Relaxed structures from a DFT study of the aqueous cleavage of the Si-O bond of Si(OH)2-O in the ring Si(OH)2O(SiH2O)4 (a cluster model of SiO2) by water; 3 further explicit waters

They can include metastable forms and fragments. Learned potentials proposed many of the starting structures.

The reactants' complex (18 H, 11 O and 5 Si atoms, singlet), relaxed in B3LYP-D4 in a continuum of water:
34
pbc="F F F"
O 1.238 -0.839 0.006
Si 0.908 -0.096 1.416
O 2.011 1.01 1.857
O -0.57 0.605 1.339
Si -2.06 0.598 0.671
O -1.98 0.008 -0.867
Si -1.828 -1.429 -1.661
O -1.694 -2.633 -0.57
Si -0.926 -3.762 0.325
O -0.761 -3.213 1.857
Si 0.143 -2.603 3.077
O 0.893 -1.235 2.577
O 1.728 0.854 -2.031
O 0.017 3.927 -0.479
O -0.621 2.107 -2.447
O 2.49 2.708 -0.183
H 1.409 -0.281 -0.797
H 2.26 1.693 1.181
H -2.954 -0.256 1.478
H -2.54 1.988 0.582
H -3.057 -1.647 -2.448
H -0.632 -1.364 -2.521
H 0.403 -4.041 -0.257
H -1.777 -4.966 0.364
H -0.766 -2.283 4.194
H 1.181 -3.576 3.47
H 0.869 1.281 -2.303
H 2.158 0.551 -2.845
H -0.475 2.801 -1.757
H -0.494 3.772 0.331
H 0.917 3.575 -0.286
H -1.234 1.474 -2.033
H 3.333 3.177 -0.286
H 2.412 2.094 -0.954

The products' complex (18 H, 11 O and 5 Si atoms, singlet), relaxed in B3LYP-D4 in a continuum of water:
34
pbc="F F F"
O -2.175 0.814 -1.555
Si -0.643 1.29 -1.805
O 0.3 -0.017 -2.082
O -0.009 2.116 -0.553
Si -0.259 3.167 0.676
O -1.318 2.529 1.752
Si -2.043 1.207 2.379
O -1.164 -0.142 2.014
Si 0.301 -0.831 2.328
O 1.491 0.12 1.74
Si 2.785 0.325 0.75
O 2.546 -0.423 -0.697
O -0.426 -2.614 -1.592
O -2.539 -1.464 -0.19
O -0.635 2.344 -3.059
O 2.147 -3.027 -0.684
H -2.348 -0.032 -1.053
H 1.178 -0.085 -1.618
H -0.849 4.418 0.158
H 1.032 3.402 1.344
H -2.109 1.37 3.845
H -3.372 1.026 1.77
H 0.305 -2.142 1.655
H 0.469 -0.94 3.791
H 3.97 -0.249 1.424
H 2.945 1.761 0.473
H -0.217 -1.7 -1.901
H -0.686 -3.106 -2.386
H -2.143 -1.195 0.66
H -1.848 -2.015 -0.623
H 1.22 -3.024 -1.029
H -1.05 2.076 -3.892
H 2.662 -3.531 -1.332
H 2.484 -1.429 -0.707

An intermediate (18 H, 11 O and 5 Si atoms, singlet), relaxed in B3LYP-D4 in a continuum of water:
34
pbc="F F F"
O -1.235 -1.197 -0.749
Si -1.058 0.43 -1.135
O -1.759 1.03 -2.521
O 0.098 1.284 -0.326
Si 1.44 2.113 0.026
O 2.138 1.474 1.366
Si 2.131 0.362 2.559
O 0.683 -0.424 2.609
Si -0.874 -0.247 3.126
O -1.543 1.095 2.492
Si -2.393 1.808 1.269
O -2.351 0.934 -0.096
O -0.41 -1.874 -4.193
O 2.456 -1.108 -1.095
O 0.336 -0.135 -2.324
O 0.82 -2.506 0.554
H -1.988 -1.35 -0.158
H -2.622 1.434 -2.351
H 1.081 3.514 0.332
H 2.418 2.053 -1.08
H 2.353 1.057 3.844
H 3.163 -0.656 2.291
H -1.598 -1.454 2.681
H -0.87 -0.103 4.595
H -1.814 3.158 1.092
H -3.804 1.906 1.703
H -0.671 -1.435 -5.018
H -1.203 -2.359 -3.912
H 2.99 -1.695 -1.651
H 1.99 -1.703 -0.451
H 0.052 -0.777 -3.035
H 1.162 -0.515 -1.892
H 0.829 -1.996 1.384
H 0.057 -2.12 0.063

An intermediate (18 H, 11 O and 5 Si atoms, singlet), relaxed in B3LYP-D4 in a continuum of water:
34
pbc="F F F"
O -2.148 1.164 1.168
Si -1.117 0.587 -0.045
O -2.426 0.323 -1.183
O -0.328 1.707 -1.021
Si -0.157 2.04 -2.604
O 0.25 0.696 -3.454
Si 0.68 -0.879 -3.489
O 1.884 -1.177 -2.428
Si 2.746 -0.969 -1.057
O 2.463 0.507 -0.415
Si 1.74 1.332 0.814
O 0.243 0.755 1.14
O -2.35 0.087 3.663
O 0.062 -0.659 3.221
O 0.045 -2.755 1.755
O -0.711 -1.049 -0.177
H -3.071 1.179 0.874
H -2.907 1.115 -1.457
H 0.937 3.024 -2.736
H -1.411 2.571 -3.182
H 1.183 -1.176 -4.845
H -0.485 -1.721 -3.151
H 4.176 -1.043 -1.417
H 2.381 -2.025 -0.09
H 2.532 1.103 2.046
H 1.766 2.763 0.463
H 0.064 -1.588 2.786
H -2.343 0.564 2.793
H -0.887 -0.454 3.542
H 0.169 -0.031 2.393
H -2.44 0.776 4.34
H 0.944 -3.068 1.57
H -1.289 -1.517 -0.797
H -0.196 -2.18 0.978

An intermediate (18 H, 11 O and 5 Si atoms, singlet), relaxed in B3LYP-D4 in a continuum of water:
34
pbc="F F F"
O -2.124 1.378 1.165
Si -1.259 0.66 -0.074
O -2.547 0.477 -1.187
O -0.29 1.647 -0.995
Si -0.007 1.963 -2.573
O 0.318 0.578 -3.388
Si 0.639 -1.024 -3.366
O 1.681 -1.384 -2.158
Si 2.803 -0.964 -1.049
O 2.444 0.5 -0.408
Si 1.779 1.353 0.818
O 0.256 0.777 1.195
O -2.46 0.209 3.681
O 0.122 -0.568 3.326
O 0.248 -2.748 1.677
O -0.939 -0.978 -0.043
H -3.054 1.518 0.931
H -2.973 1.288 -1.499
H 1.174 2.845 -2.637
H -1.185 2.594 -3.202
H 1.258 -1.375 -4.659
H -0.607 -1.781 -3.135
H 4.121 -0.854 -1.704
H 2.796 -1.992 0.012
H 2.569 1.129 2.047
H 1.741 2.774 0.451
H 0.169 -1.467 2.918
H -3.141 -0.474 3.587
H -0.822 -0.432 3.589
H 0.184 0.237 2.09
H -2.398 0.631 2.793
H 1.166 -2.9 1.405
H -1.543 -1.486 -0.606
H -0.12 -2.131 1

A reactant or product on its own (12 H, 8 O and 5 Si atoms, singlet), relaxed in B3LYP-D4 in a continuum of water:
25
pbc="F F F"
O -1.632 1.598 -2.104
Si -2.5 0.593 -1.144
O -1.935 -0.947 -1.22
Si -0.778 -2.092 -1.193
O 0.092 -1.958 0.212
Si -0.223 -1.949 1.839
O -0.43 -0.403 2.325
Si 0.047 1.161 2.223
O 0.686 1.434 0.738
Si 1.836 1.124 -0.365
O 1.063 1.354 -1.793
O 3.081 2.169 -0.309
O 2.434 -0.383 -0.19
H -0.65 1.601 -2.005
H -3.882 0.612 -1.661
H -2.444 1.013 0.273
H -1.433 -3.412 -1.233
H 0.181 -1.89 -2.293
H 0.95 -2.534 2.512
H -1.471 -2.691 2.099
H -1.132 2.026 2.387
H 1.076 1.415 3.252
H 1.526 1.184 -2.627
H 3.748 2.092 0.39
H 1.79 -1.114 -0.112
